Relaxed structures: P63/mmc Zr(0001) on P63/mmc Ti(0001)

7 cells of Zr(0001) on 9 of Ti(0001), with [1-540] along [11-20]; the film is strained by +2.7% and +2.7% in the plane and −1.7% along its normal. The learned potential PET-MAD placed the film on the substrate, for up to three pairs of terminations. DFT then relaxed up to 6 Å on each side of the interface, with the rest of the substrate held and the rest of the film rigid, and the same atoms of each slab alone.

The interface (Ti45Zr35), relaxed in r2SCAN+rVV10:
80
Lattice="8.79 0 0 -4.395 7.6124 0 0 0 35.84" pbc="T T F"
Ti 1.456 0.847 7.119
Ti 4.386 0.847 7.119
Ti 7.316 0.847 7.119
Ti -0.009 3.385 7.119
Ti 2.921 3.385 7.119
Ti 5.851 3.385 7.119
Ti -1.474 5.922 7.119
Ti 1.456 5.922 7.119
Ti 4.386 5.922 7.119
Ti 0 1.69 9.29
Ti 2.93 1.69 9.29
Ti 5.86 1.69 9.29
Ti -1.465 4.228 9.29
Ti 1.465 4.228 9.29
Ti 4.395 4.228 9.29
Ti -2.93 6.765 9.29
Ti 0 6.765 9.29
Ti 2.93 6.765 9.29
Ti 1.465 0.846 11.649
Ti 4.395 0.846 11.649
Ti 7.325 0.846 11.649
Ti 0 3.383 11.649
Ti 2.93 3.383 11.649
Ti 5.86 3.383 11.649
Ti -1.465 5.921 11.649
Ti 1.465 5.921 11.649
Ti 4.395 5.921 11.649
Ti 5.851 1.647 13.952
Ti -0.013 1.67 13.965
Ti 2.905 1.728 13.97
Ti -1.478 4.223 13.961
Ti 4.414 4.234 13.951
Ti 1.442 4.271 13.954
Ti -2.871 6.795 13.952
Ti 0.009 6.761 13.998
Ti 2.948 6.75 13.972
Ti 5.843 3.295 16.122
Ti 2.927 3.512 16.136
Ti 4.524 5.924 16.14
Ti 1.489 0.847 16.247
Ti 7.277 0.797 16.236
Ti 4.3 0.858 16.205
Ti 0.009 3.387 16.197
Ti -1.389 5.844 16.244
Ti 1.505 5.987 16.266
Zr -0.13 1.617 18.735
Zr 5.517 0.501 18.768
Zr 2.949 2.721 18.778
Zr 6.143 3.759 18.797
Zr 0.45 4.876 18.759
Zr 3.631 6.009 18.777
Zr -2.027 7.093 18.775
Zr 4.271 4.165 21.242
Zr 3.638 0.93 21.25
Zr 6.797 1.983 21.258
Zr 1.118 3.067 21.254
Zr -1.405 5.251 21.251
Zr 1.753 6.323 21.255
Zr -3.904 7.437 21.26
Zr 5.502 0.541 23.773
Zr -0.149 1.629 23.773
Zr 2.99 2.716 23.773
Zr 6.13 3.804 23.773
Zr 0.479 4.891 23.773
Zr 3.618 5.978 23.773
Zr -2.032 7.066 23.773
Zr 3.619 0.904 26.349
Zr 6.758 1.992 26.349
Zr 1.108 3.079 26.349
Zr 4.247 4.167 26.349
Zr -1.404 5.254 26.349
Zr 1.736 6.342 26.349
Zr -3.915 7.429 26.349
Zr 5.497 0.54 28.74
Zr -0.154 1.627 28.74
Zr 2.986 2.715 28.74
Zr 6.125 3.802 28.74
Zr 0.474 4.89 28.74
Zr 3.613 5.977 28.74
Zr -2.037 7.065 28.74

The strained slab of P63/mmc Zr(0001) alone (Zr35), relaxed in r2SCAN+rVV10:
35
Lattice="8.79 0 0 -4.395 7.6124 0 0 0 23.04" pbc="T T F"
Zr 5.519 0.54 6.553
Zr -0.134 1.628 6.551
Zr 3.003 2.716 6.554
Zr 6.146 3.801 6.554
Zr 0.496 4.884 6.555
Zr 3.635 5.977 6.551
Zr -2.017 7.062 6.554
Zr 3.644 0.906 8.945
Zr 6.782 1.993 8.946
Zr 1.129 3.078 8.945
Zr 4.268 4.17 8.944
Zr -1.381 5.254 8.947
Zr 1.758 6.343 8.945
Zr -3.895 7.432 8.944
Zr 5.525 0.537 11.522
Zr -0.126 1.625 11.522
Zr 3.013 2.712 11.522
Zr 6.152 3.8 11.522
Zr 0.502 4.887 11.522
Zr 3.641 5.974 11.522
Zr -2.01 7.062 11.522
Zr 3.642 0.9 14.098
Zr 6.781 1.988 14.098
Zr 1.13 3.075 14.098
Zr 4.27 4.163 14.098
Zr -1.381 5.25 14.098
Zr 1.758 6.338 14.098
Zr -3.892 7.425 14.098
Zr 5.52 0.536 16.489
Zr -0.131 1.623 16.489
Zr 3.008 2.711 16.489
Zr 6.148 3.798 16.489
Zr 0.497 4.886 16.489
Zr 3.636 5.973 16.489
Zr -2.014 7.061 16.489
